Relaxed structures from a DFT study of an O vacancy holding one H in amorphous In-Ga-Zn oxide (In:Ga:Zn = 3:1:1)

They can include metastable forms and reference structures, such as a clean host or a free molecule. Learned potentials proposed many of the starting structures, and made any amorphous part.

A periodic cell (Ga14HIn42O97Zn14, charge +1), relaxed in HSE06:
168
Lattice="12.9995 0 0 0 12.9995 0 0 0 12.9995" pbc="T T T"
O 5.426 8.436 0.037
O 12.576 2.369 0.131
O 2.456 2.46 0.111
O 5.006 5.568 0.11
Ga 8.006 11.022 0.096
In 0.848 4.073 0.328
In 1.701 11.317 0.399
In 8.934 4.743 0.537
O 9.147 12.316 0.573
O 9.764 2.682 0.843
In 12.742 8.823 0.808
O 8.711 9.437 0.762
Zn 3.809 1.254 0.928
O 8.147 6.757 0.855
O 3.617 10.449 1.093
O 11.406 10.668 1.146
Ga 5.237 11.391 1.12
In 5.517 3.894 1.151
Zn 6.966 8.59 1.263
O 2.426 4.847 1.37
O 0.239 6.859 1.387
O 10.931 7.809 1.558
Zn 4.903 6.777 1.699
O 1.025 0.037 1.755
O 3.076 7.759 1.821
O 4.891 0.003 1.853
In 11.587 2.339 1.902
O 7.405 4.097 1.917
O 0.907 10.175 2
O 6.664 10.591 1.972
O 12.528 4.34 2.098
Ga 1.829 6.407 2.113
Ga 11.582 6.133 2.275
Ga 9.254 12.878 2.292
O 11.021 0.403 2.43
O 4.438 2.573 2.373
O 9.889 5.196 2.39
In 10.071 9.596 2.488
In 12.42 11.806 2.632
O 7.919 1.007 2.821
O 6.328 7.586 2.829
In 8.697 2.93 2.942
O 4.733 5.237 2.975
In 8.211 6.487 2.982
In 2.756 9.638 2.998
In 3.056 3.978 3.255
O 9.193 11.385 3.497
In 5.578 1.115 3.593
In 1.823 0.43 3.674
O 1.593 5.602 3.787
O 9.193 8.201 3.761
O 11.091 2.898 3.87
In 7.187 11.017 3.948
O 11.686 10.229 3.992
O 1.558 2.643 4.074
O 11.815 6.538 4.059
O 2.396 11.431 4.09
In 12.906 4.024 4.236
Zn 5.854 8.391 4.504
O 1.529 8.721 4.498
O 4.255 9.544 4.508
O 7.471 5.362 4.588
O 5.805 12.298 4.604
O 0.08 12.606 4.567
O 3.621 0.878 4.672
In 5.451 5.322 4.926
O 8.759 2.694 4.977
In 0.575 6.936 5.075
Zn 10.512 11.282 5.201
In 10.624 7.93 5.257
In 0.631 10.481 5.321
O 3.688 4.161 5.427
O 6.967 9.645 5.399
In 3.996 11.677 5.449
Ga 10.491 2.196 5.521
Ga 7.107 2.21 5.697
O 5.062 7.16 5.873
O 10.267 0.307 5.985
In 2.753 2.282 6.01
Zn 8.728 4.821 5.974
O 0.001 4.916 6.14
In 3.263 8.472 6.066
O 12.266 2.266 6.199
O 9.877 9.73 6.319
H 5.139 2.039 6.352
O 9.652 6.485 6.363
O 12.382 8.096 6.453
In 12.688 0.277 6.636
O 2.022 6.909 6.567
O 2.384 10.321 6.637
Zn 8.106 9.038 6.721
O 1.773 0.615 6.771
O 12.216 11.234 6.756
O 7.346 0.813 7.002
O 10.174 3.599 6.966
O 7.269 3.684 6.969
O 4.724 2.086 7.233
In 2.811 5.135 7.242
Ga 12.04 3.817 7.259
Ga 9.042 0.198 7.371
O 4.539 11.869 7.472
O 2.153 3.228 7.891
O 4.755 5.318 7.924
O 7.56 7.718 7.989
In 5.611 7.19 8.101
In 10.879 10.413 8.15
Zn 5.652 3.699 8.2
In 0.146 7.175 8.15
In 5.601 0.433 8.322
In 9.591 6.895 8.343
O 3.917 8.464 8.254
O 9.239 11.727 8.438
In 3.223 10.573 8.525
In 8.63 3.216 8.577
O 12.693 0.626 8.795
In 1.924 1.103 8.767
O 9.513 1.362 8.782
O 1.682 5.924 8.924
O 12.369 3.646 9.037
O 9.812 8.866 9.045
O 11.489 6.398 9.124
O 8.904 5.147 9.282
O 1.01 8.676 9.312
O 1.955 12.03 9.433
Zn 11.404 1.78 9.639
O 6.702 2.79 9.563
Zn 2.613 7.613 9.594
O 3.987 1.012 9.754
O 6.694 12.543 9.829
In 1.341 4.116 9.886
O 11.793 10.739 10.043
Zn 0.106 12.095 9.99
O 6.69 9.575 10.055
Ga 8.515 9.384 10.185
In 8.767 12.811 10.268
O 5.885 6.446 10.368
O 4.163 10.725 10.461
O 1.548 2.072 10.597
In 11.326 4.89 10.607
O 3.443 4.381 10.663
Ga 5.931 11.112 10.669
O 10.429 3.004 10.847
Zn 12.924 9.189 10.764
Zn 3.324 12.42 10.8
In 7.858 5.814 10.902
O 8.291 7.846 11.233
O 10.614 0.293 11.336
In 3.605 2.445 11.285
O 3.376 7.298 11.3
Zn 6.162 8.176 11.325
O 8.933 10.856 11.313
Ga 6.864 2.569 11.396
Ga 4.393 5.767 11.399
O 0.237 4.841 11.524
O 8.15 1.321 11.646
O 7.532 4.17 12.046
O 10.001 5.765 12.001
O 11.499 8.932 12.067
In 11.038 11.323 12.141
O 0.147 12.149 12.076
Ga 9.863 1.825 12.162
O 1.394 9.407 12.393
In 0.979 1.03 12.541
O 5.344 2.435 12.464
O 6.262 11.349 12.502
O 2.872 12.88 12.569
In 9.774 7.776 12.777
In 3.345 8.673 12.829

A periodic cell (Ga14HIn42O97Zn14, charge +1), relaxed in r2SCAN:
168
Lattice="12.9995 0 0 0 12.9995 0 0 0 12.9995" pbc="T T T"
O 5.444 8.457 0.016
O 2.422 2.484 0.14
O 5.044 5.576 0.14
Ga 8 11.047 0.08
O 12.532 2.409 0.16
In 0.825 4.093 0.358
In 1.71 11.338 0.394
In 8.894 4.684 0.558
O 9.132 12.361 0.558
O 9.777 2.722 0.677
O 8.7 9.447 0.74
O 8.128 6.744 0.824
In 12.743 8.829 0.795
Zn 3.759 1.255 0.943
O 3.621 10.463 1.091
O 11.397 10.702 1.146
Ga 5.236 11.41 1.12
In 5.54 3.875 1.175
Zn 6.929 8.665 1.248
O 2.438 4.89 1.35
O 0.239 6.867 1.393
O 10.899 7.808 1.556
O 1.04 0.02 1.733
Zn 4.904 6.767 1.719
O 3.107 7.776 1.81
O 4.868 0.012 1.854
In 11.432 2.424 1.901
O 7.446 3.903 1.927
O 0.9 10.169 1.994
O 6.678 10.629 1.982
O 12.448 4.374 2.146
Ga 1.846 6.44 2.121
Ga 11.602 6.17 2.305
Ga 9.313 12.868 2.274
O 4.396 2.571 2.366
O 11.033 0.455 2.462
O 9.836 5.274 2.453
In 10.072 9.631 2.46
In 12.447 11.811 2.639
O 6.324 7.634 2.824
In 8.243 6.691 2.946
O 7.841 0.753 2.99
O 4.79 5.215 2.995
In 2.762 9.654 2.996
In 3.03 3.977 3.253
In 8.722 3.665 3.49
O 9.253 11.39 3.496
In 5.505 1.124 3.593
In 1.782 0.475 3.7
H 8.151 1.138 3.85
O 1.587 5.593 3.775
O 9.161 8.332 3.805
O 1.489 2.62 3.877
O 10.844 3.028 3.913
O 11.706 10.18 4.032
In 7.214 11.107 3.965
O 11.779 6.655 4.068
O 2.331 11.425 4.119
In 12.891 3.918 4.269
O 7.659 5.284 4.528
Zn 5.89 8.434 4.516
O 1.577 8.654 4.459
O 4.276 9.558 4.515
O 0.018 12.65 4.545
O 3.612 0.85 4.646
O 5.779 12.324 4.662
O 8.547 2.257 5
In 5.514 5.226 4.959
In 0.572 6.902 5.071
Zn 10.552 11.334 5.198
In 10.678 8.079 5.254
O 3.656 4.158 5.419
O 6.976 9.704 5.416
In 0.605 10.369 5.356
Ga 10.372 2.15 5.549
In 3.955 11.649 5.483
O 5.16 7.12 5.835
O 10.29 0.249 6
Ga 6.783 2.216 5.962
In 3.304 8.43 6.047
O 12.212 2.305 6.099
O 12.983 4.938 6.118
In 3.17 2.204 6.171
Zn 8.681 5.023 6.242
O 9.884 9.802 6.336
O 9.706 6.613 6.393
O 12.468 8.229 6.443
In 12.734 0.316 6.584
O 2.014 6.907 6.586
O 2.357 10.249 6.64
O 1.833 0.671 6.745
Zn 8.12 9.082 6.725
O 12.265 11.264 6.773
O 10.116 3.624 6.903
O 7.304 0.726 7.033
O 7.31 3.79 7.018
O 5.065 2.128 7.147
Ga 11.993 3.842 7.215
In 2.799 5.119 7.242
Ga 9.003 0.148 7.339
O 4.44 11.831 7.526
O 4.766 5.316 7.894
O 2.275 3.207 7.967
O 7.602 7.754 7.994
In 5.655 7.175 8.114
In 0.229 7.273 8.149
O 3.944 8.423 8.237
In 10.909 10.473 8.156
In 5.546 0.413 8.307
Zn 5.622 3.697 8.28
In 9.658 6.996 8.396
O 9.189 11.691 8.443
In 3.101 10.488 8.574
O 12.693 0.647 8.746
O 9.521 1.33 8.713
In 8.675 3.219 8.672
In 1.909 1.113 8.774
O 1.698 5.942 8.949
O 12.366 3.664 8.984
O 11.569 6.483 9.134
O 9.856 8.939 9.091
O 8.968 5.209 9.26
O 1.155 8.782 9.312
O 1.924 12.036 9.45
Zn 11.385 1.77 9.567
O 6.738 2.846 9.604
Zn 2.69 7.575 9.599
O 3.96 1.007 9.758
O 6.632 12.536 9.848
In 1.35 4.119 9.897
O 6.666 9.579 10.043
Zn 0.088 12.155 10.005
O 11.822 10.758 10.053
Ga 8.495 9.429 10.167
In 8.721 12.816 10.236
O 5.896 6.439 10.361
O 4.095 10.657 10.531
O 1.504 2.071 10.62
In 11.32 4.915 10.567
O 10.312 3.039 10.659
O 3.464 4.373 10.676
Ga 5.869 11.097 10.672
Zn 12.998 9.246 10.764
Zn 3.315 12.408 10.794
In 7.877 5.801 10.903
O 8.303 7.86 11.194
O 10.63 0.327 11.259
In 3.578 2.423 11.312
O 3.38 7.266 11.324
Zn 6.186 8.164 11.317
O 8.926 10.882 11.317
Ga 6.839 2.559 11.426
Ga 4.418 5.747 11.43
O 0.211 4.841 11.523
O 8.143 1.317 11.619
O 9.984 5.739 12.003
O 11.521 8.939 12.046
Ga 9.873 1.864 12.061
O 7.468 4.181 12.07
In 11.037 11.345 12.115
O 0.128 12.164 12.078
O 1.395 9.426 12.37
O 5.326 2.404 12.493
O 6.247 11.359 12.5
In 0.935 1.053 12.585
O 2.874 12.915 12.555
In 9.775 7.772 12.743
In 3.366 8.707 12.795

A periodic cell (Ga14HIn42O97Zn14, charge +1), relaxed in HSE06:
168
Lattice="12.9995 0 0 0 12.9995 0 0 0 12.9995" pbc="T T T"
O 5.426 8.438 0.042
O 2.438 2.477 0.105
O 5.022 5.556 0.141
Ga 8.012 11.044 0.088
O 12.577 2.385 0.202
In 0.831 4.073 0.352
In 1.711 11.329 0.407
In 8.894 4.678 0.564
O 9.14 12.354 0.566
O 9.807 2.736 0.658
O 8.137 6.72 0.838
In 12.737 8.838 0.801
O 8.688 9.44 0.764
Zn 3.785 1.268 0.921
O 3.623 10.459 1.109
O 11.399 10.706 1.148
Ga 5.23 11.428 1.132
In 5.549 3.869 1.167
Zn 6.898 8.707 1.288
O 2.407 4.882 1.358
O 0.235 6.897 1.41
O 10.895 7.805 1.556
O 1.045 0.003 1.747
Zn 4.91 6.767 1.712
O 3.094 7.769 1.83
O 4.886 0.037 1.851
In 11.434 2.427 1.9
O 7.453 3.855 1.913
O 0.9 10.166 1.995
O 6.662 10.642 1.995
O 12.432 4.397 2.119
Ga 1.83 6.433 2.123
O 4.388 2.592 2.349
Ga 11.599 6.179 2.31
Ga 9.34 12.844 2.28
O 11.046 0.458 2.465
O 9.82 5.269 2.468
In 10.089 9.621 2.474
In 12.451 11.815 2.639
O 6.331 7.629 2.84
In 8.246 6.7 2.946
O 7.851 0.663 3.019
O 4.775 5.218 2.987
In 2.743 9.648 3.009
In 3.026 3.975 3.249
In 8.718 3.677 3.486
O 9.266 11.361 3.489
In 5.485 1.16 3.614
In 1.771 0.496 3.697
H 8.158 1.113 3.842
O 1.458 2.639 3.814
O 1.579 5.6 3.778
O 9.207 8.3 3.808
O 10.875 3.031 3.901
In 7.222 11.177 3.947
O 11.732 10.221 4.018
O 11.791 6.651 4.072
O 2.341 11.437 4.111
In 12.893 3.952 4.232
O 7.633 5.281 4.511
Zn 5.883 8.466 4.525
O 1.546 8.687 4.495
O 4.244 9.543 4.529
O 3.58 0.88 4.639
O 5.737 12.322 4.623
O 0.045 12.645 4.563
In 5.496 5.271 4.924
O 8.573 2.256 4.958
In 0.575 6.909 5.085
Zn 10.558 11.311 5.205
In 10.667 8.022 5.288
In 0.632 10.441 5.335
O 3.682 4.154 5.415
O 7.014 9.738 5.361
Ga 10.383 2.137 5.524
In 3.958 11.649 5.458
O 5.162 7.131 5.839
Ga 6.783 2.184 5.916
O 10.279 0.237 5.991
O 12.194 2.268 6.119
O 12.957 4.913 6.09
In 3.279 8.441 6.064
In 3.198 2.205 6.193
Zn 8.664 5.001 6.229
O 9.908 9.776 6.344
O 9.652 6.606 6.418
O 12.431 8.124 6.48
In 12.746 0.309 6.602
O 2.044 6.882 6.559
O 2.374 10.277 6.646
Zn 8.11 9.112 6.712
O 1.834 0.701 6.763
O 12.278 11.256 6.782
O 10.111 3.612 6.887
O 7.314 0.717 7.017
O 7.304 3.753 6.982
O 5.071 2.115 7.159
Ga 11.986 3.818 7.196
In 2.827 5.122 7.246
Ga 9.013 0.158 7.34
O 4.477 11.862 7.484
O 4.776 5.334 7.916
O 2.302 3.22 7.962
O 7.569 7.794 7.99
In 5.641 7.192 8.111
Zn 5.638 3.698 8.245
In 0.169 7.207 8.182
O 3.933 8.443 8.241
In 10.91 10.467 8.162
In 5.568 0.422 8.308
In 9.609 6.992 8.411
O 9.22 11.71 8.446
In 3.183 10.548 8.541
In 8.658 3.22 8.64
O 9.515 1.346 8.714
O 12.704 0.636 8.754
In 1.914 1.114 8.78
O 1.683 5.928 8.928
O 12.373 3.665 8.965
O 9.842 8.935 9.085
O 8.875 5.21 9.23
O 11.503 6.446 9.159
O 1.062 8.699 9.333
O 1.942 12.034 9.433
Zn 11.394 1.784 9.545
O 6.747 2.864 9.598
Zn 2.648 7.594 9.604
O 3.968 1.018 9.759
O 6.662 12.545 9.836
In 1.347 4.113 9.882
Zn 0.105 12.133 10
O 6.689 9.588 10.09
O 11.814 10.757 10.06
Ga 8.512 9.42 10.198
In 8.742 12.819 10.236
O 5.894 6.447 10.384
O 4.138 10.712 10.479
O 1.514 2.074 10.607
In 11.328 4.903 10.593
O 10.338 3.042 10.662
O 3.446 4.392 10.683
Ga 5.904 11.119 10.682
Zn 12.953 9.216 10.779
Zn 3.312 12.424 10.796
In 7.866 5.795 10.91
O 8.312 7.845 11.207
O 10.624 0.323 11.269
In 3.585 2.448 11.289
O 3.387 7.293 11.322
Zn 6.183 8.166 11.339
O 8.941 10.885 11.328
Ga 6.849 2.567 11.415
Ga 4.407 5.762 11.431
O 0.217 4.811 11.52
O 8.151 1.326 11.603
Ga 9.873 1.87 12.048
O 9.977 5.731 12.005
O 7.477 4.181 12.073
O 11.501 8.932 12.073
In 11.046 11.356 12.123
O 0.136 12.166 12.082
O 1.399 9.423 12.393
O 5.328 2.418 12.468
O 6.257 11.357 12.514
In 0.959 1.041 12.586
O 2.866 12.892 12.565
In 9.759 7.757 12.766
In 3.348 8.686 12.835

A periodic cell (Ga14HIn42O97Zn14, charge +1), relaxed in r2SCAN:
168
Lattice="12.9995 0 0 0 12.9995 0 0 0 12.9995" pbc="T T T"
O 4.974 5.526 0.04
O 2.426 2.454 0.128
O 5.384 8.317 0.097
O 12.479 2.383 0.207
Ga 8.102 11.247 0.171
In 0.773 4.049 0.372
In 1.681 11.312 0.381
O 9.455 12.508 0.408
In 8.946 4.701 0.559
O 9.747 2.726 0.679
Zn 3.806 1.156 0.826
In 12.733 8.828 0.822
O 8.1 6.859 0.888
O 8.66 9.582 0.852
O 3.537 10.357 1.006
In 5.553 3.862 1.061
Ga 5.252 11.097 1.141
O 11.439 10.704 1.15
Zn 6.971 8.521 1.307
O 2.379 4.8 1.379
O 0.212 6.776 1.394
Zn 4.921 6.761 1.606
O 10.933 7.887 1.598
O 1.045 0.035 1.731
H 7.485 11.923 1.666
O 4.802 12.769 1.692
O 3.064 7.704 1.835
O 7.394 4.193 1.922
In 11.351 2.441 1.986
O 0.906 10.174 2.017
Ga 1.824 6.359 2.159
Ga 9.146 12.992 2.202
O 4.562 2.446 2.297
O 12.498 4.238 2.327
O 9.943 5.312 2.322
Ga 11.597 6.188 2.326
O 6.127 10.009 2.356
O 10.937 0.481 2.543
In 10.086 9.669 2.504
In 12.393 11.884 2.621
O 7.772 1.204 2.671
O 4.722 5.134 2.802
In 8.3 6.508 3.012
In 2.772 9.638 2.985
O 6.284 7.258 3.066
In 5.669 0.852 3.217
In 3.111 3.877 3.21
In 8.364 3.145 3.361
O 9.23 11.493 3.48
In 1.909 0.432 3.677
O 1.616 5.556 3.837
O 9.112 8.3 3.794
O 10.421 2.976 3.866
In 7.258 10.952 3.854
O 1.671 2.568 4.033
O 11.668 10.235 4.026
O 11.778 6.702 4.075
O 2.483 11.456 4.077
In 0.049 3.891 4.352
O 7.624 5.051 4.534
Zn 5.869 8.498 4.471
O 1.545 8.702 4.461
O 0.119 12.615 4.518
O 3.834 0.862 4.552
O 4.248 9.566 4.559
O 6.001 12.368 4.595
In 5.536 5.524 4.659
In 0.561 6.94 5.064
O 8.271 2.234 5.232
Zn 10.513 11.363 5.195
O 3.845 4.194 5.348
In 10.625 8.063 5.263
In 0.594 10.428 5.339
In 4.128 11.681 5.396
Ga 10.232 2.187 5.534
O 6.921 9.74 5.454
O 12.184 2.382 5.906
O 5.113 7.164 5.88
O 10.286 0.313 6.006
In 3.256 2.224 6.054
In 3.267 8.474 6.073
Zn 8.691 4.931 6.188
O 12.98 4.97 6.157
O 9.855 9.808 6.332
O 9.674 6.56 6.373
In 12.734 0.378 6.492
Ga 6.973 2.226 6.488
O 12.417 8.225 6.454
O 1.865 0.717 6.631
O 2.015 6.908 6.561
O 2.298 10.274 6.648
Zn 8.083 9.124 6.745
O 12.206 11.318 6.724
O 10.104 3.584 6.931
O 5.187 2.156 7.093
O 7.321 0.588 7.248
Ga 11.967 3.835 7.189
In 2.856 5.129 7.177
O 7.382 3.871 7.294
Ga 9.075 0.118 7.387
O 4.475 11.859 7.455
O 2.35 3.198 7.849
O 7.589 7.765 7.981
O 4.71 5.367 8.06
In 0.19 7.223 8.123
In 5.641 7.213 8.114
In 10.936 10.427 8.146
O 3.921 8.467 8.241
In 5.525 0.388 8.396
Zn 5.624 3.794 8.41
In 9.615 6.993 8.369
In 3.135 10.541 8.522
O 9.238 11.667 8.478
O 12.718 0.674 8.645
In 1.907 1.148 8.679
O 9.54 1.34 8.734
In 8.759 3.259 8.885
O 1.684 5.913 8.897
O 12.348 3.624 8.96
O 11.531 6.448 9.102
O 9.841 8.924 9.109
O 1.062 8.731 9.308
O 8.992 5.267 9.376
O 1.925 12.075 9.381
Zn 2.635 7.594 9.548
Zn 11.402 1.743 9.581
O 6.714 2.786 9.638
O 3.938 1.029 9.709
In 1.319 4.124 9.867
Zn 0.088 12.158 9.931
O 6.669 9.566 10.047
O 11.826 10.77 10.04
O 6.617 12.544 9.96
Ga 8.51 9.457 10.215
In 8.735 12.816 10.238
O 5.914 6.483 10.373
O 4.106 10.708 10.475
O 1.493 2.079 10.566
O 3.448 4.356 10.614
In 11.28 4.953 10.58
O 10.261 3.08 10.672
Ga 5.884 11.067 10.734
Zn 12.931 9.212 10.765
Zn 3.276 12.419 10.761
In 7.867 5.867 10.991
O 10.719 0.411 11.147
In 3.545 2.429 11.281
Ga 4.402 5.751 11.327
O 3.343 7.255 11.262
O 8.278 7.925 11.286
O 8.944 10.926 11.338
Ga 6.851 2.528 11.45
Zn 6.173 8.209 11.383
O 0.176 4.803 11.524
O 8.17 1.304 11.635
O 9.968 5.81 12.042
O 0.134 12.168 12.044
Ga 9.907 1.831 12.088
O 7.46 4.173 12.093
O 11.485 8.949 12.063
In 11.054 11.417 12.139
O 1.331 9.378 12.37
O 5.307 2.336 12.463
O 2.823 12.902 12.511
In 0.907 1.05 12.592
O 6.293 11.143 12.566
In 9.755 7.859 12.821
In 3.273 8.593 12.81

A periodic cell (Ga14HIn42O97Zn14, charge +1), relaxed in HSE06:
168
Lattice="12.9995 0 0 0 12.9995 0 0 0 12.9995" pbc="T T T"
O 4.942 5.511 0.047
O 2.443 2.444 0.09
O 5.37 8.306 0.11
O 12.525 2.367 0.249
Ga 8.102 11.232 0.191
In 0.785 4.027 0.368
In 1.678 11.295 0.388
O 9.442 12.496 0.419
O 9.784 2.754 0.648
In 8.947 4.708 0.576
Zn 3.838 1.156 0.782
In 12.728 8.829 0.825
O 8.106 6.851 0.909
O 8.665 9.573 0.875
O 3.528 10.338 1.021
In 5.556 3.864 1.054
O 11.447 10.715 1.147
Ga 5.243 11.079 1.137
Zn 6.967 8.516 1.316
O 2.354 4.774 1.406
O 0.204 6.776 1.407
Zn 4.915 6.754 1.612
O 10.942 7.899 1.606
O 1.06 0.015 1.745
H 7.467 11.9 1.682
O 4.809 12.761 1.665
O 3.044 7.688 1.849
O 7.396 4.153 1.908
In 11.345 2.452 1.989
O 0.905 10.163 2.015
Ga 1.807 6.34 2.169
Ga 9.165 12.99 2.206
O 4.58 2.443 2.282
O 9.947 5.333 2.322
Ga 11.598 6.201 2.345
O 12.494 4.226 2.356
O 6.111 10.002 2.361
O 10.953 0.486 2.526
In 10.108 9.671 2.517
In 12.397 11.891 2.621
O 7.772 1.181 2.668
O 4.728 5.125 2.806
In 8.311 6.517 3.024
In 2.747 9.631 2.998
O 6.291 7.253 3.073
In 5.669 0.84 3.18
In 3.136 3.867 3.215
In 8.331 3.121 3.361
O 9.233 11.489 3.471
In 1.917 0.432 3.68
O 10.366 2.946 3.836
O 9.154 8.285 3.8
In 7.263 10.964 3.816
O 1.617 5.563 3.851
O 1.695 2.568 4.017
O 11.685 10.282 4.008
O 11.793 6.721 4.084
O 2.492 11.459 4.083
In 0.102 3.899 4.347
O 3.836 0.865 4.545
O 7.614 5.055 4.519
Zn 5.853 8.512 4.467
O 1.519 8.727 4.489
O 0.142 12.62 4.525
In 5.539 5.542 4.647
O 4.221 9.56 4.569
O 5.998 12.365 4.551
In 0.564 6.947 5.084
O 8.246 2.23 5.226
Zn 10.522 11.349 5.205
O 3.866 4.184 5.342
In 10.619 8.023 5.296
In 0.619 10.479 5.335
O 6.948 9.75 5.407
In 4.154 11.685 5.358
Ga 10.223 2.181 5.511
O 12.177 2.372 5.874
O 5.109 7.166 5.871
O 10.275 0.32 6.009
In 3.274 2.219 6.054
O 12.97 4.953 6.141
In 3.248 8.481 6.086
Zn 8.688 4.914 6.172
O 9.875 9.792 6.341
O 9.64 6.556 6.402
In 12.738 0.386 6.489
Ga 6.974 2.212 6.495
O 2.042 6.889 6.544
O 12.392 8.148 6.488
O 1.858 0.745 6.635
Zn 8.078 9.142 6.731
O 2.288 10.271 6.668
O 12.207 11.322 6.725
O 10.106 3.57 6.907
O 5.194 2.145 7.097
Ga 11.964 3.814 7.164
In 2.873 5.129 7.177
O 7.322 0.579 7.253
O 7.389 3.853 7.288
Ga 9.08 0.136 7.399
O 4.495 11.877 7.408
O 2.377 3.203 7.828
O 7.561 7.788 7.97
O 4.717 5.383 8.06
In 5.627 7.226 8.093
In 0.147 7.179 8.154
O 3.917 8.481 8.24
In 10.931 10.435 8.155
In 5.528 0.38 8.394
Zn 5.636 3.802 8.389
In 9.578 6.998 8.387
In 3.182 10.586 8.491
O 9.264 11.693 8.488
O 12.719 0.673 8.635
In 1.903 1.157 8.671
O 9.525 1.362 8.742
In 8.75 3.276 8.886
O 12.352 3.623 8.934
O 1.668 5.899 8.881
O 11.485 6.432 9.131
O 9.822 8.93 9.102
O 0.999 8.669 9.33
O 8.932 5.281 9.371
O 1.933 12.084 9.359
Zn 2.611 7.606 9.548
Zn 11.4 1.754 9.56
O 3.945 1.039 9.7
O 6.726 2.83 9.65
In 1.307 4.123 9.857
Zn 0.096 12.151 9.923
O 6.636 12.552 9.949
O 11.821 10.773 10.047
O 6.691 9.574 10.079
In 8.745 12.821 10.247
Ga 8.526 9.453 10.25
O 5.912 6.484 10.395
O 4.141 10.761 10.418
O 1.504 2.089 10.542
O 3.43 4.377 10.618
In 11.281 4.959 10.605
O 10.266 3.104 10.654
Ga 5.909 11.082 10.735
Zn 12.898 9.197 10.779
Zn 3.266 12.435 10.752
In 7.859 5.871 11.007
O 10.71 0.427 11.153
In 3.546 2.452 11.25
Ga 4.393 5.765 11.331
O 3.349 7.279 11.262
O 8.287 7.919 11.308
O 8.956 10.935 11.35
Zn 6.164 8.209 11.389
Ga 6.855 2.549 11.451
O 0.172 4.776 11.528
O 8.173 1.325 11.622
Ga 9.902 1.861 12.062
O 7.462 4.186 12.111
O 9.96 5.806 12.052
O 11.473 8.929 12.084
O 0.134 12.173 12.052
In 11.055 11.444 12.154
O 5.3 2.352 12.443
O 1.331 9.369 12.391
O 2.811 12.873 12.513
In 0.927 1.033 12.614
O 6.296 11.133 12.57
In 9.755 7.849 12.845
In 3.254 8.567 12.844
